Relaxed crystal structures

Lu2Ti2O7 (Fd-3m), relaxed in HSEsol:
{"group": "Fd-3m", "origin": 2, "cell": {"a": 9.918}, "sites": [["Lu", "16c", 0, 0, 0], ["Ti", "16d", 0.5, 0.5, 0.5], ["O", "8a", 0.125, 0.125, 0.125], ["O", "48f", 0.4184, 0.125, 0.125]]}

Ce2Nd2O7 (Fd-3m), relaxed in HSE06:
{"group": "Fd-3m", "origin": 2, "cell": {"a": 11.037}, "sites": [["Ce", "16c", 0, 0, 0], ["Nd", "16d", 0.5, 0.5, 0.5], ["O", "8b", 0.375, 0.375, 0.375], ["O", "48f", 0.3456, 0.125, 0.125]]}

Lu2Zr2O7 (Fd-3m), relaxed in HSE06:
{"group": "Fd-3m", "origin": 2, "cell": {"a": 10.397}, "sites": [["Lu", "16c", 0, 0, 0], ["Zr", "16d", 0.5, 0.5, 0.5], ["O", "8a", 0.125, 0.125, 0.125], ["O", "48f", 0.4084, 0.125, 0.125]]}
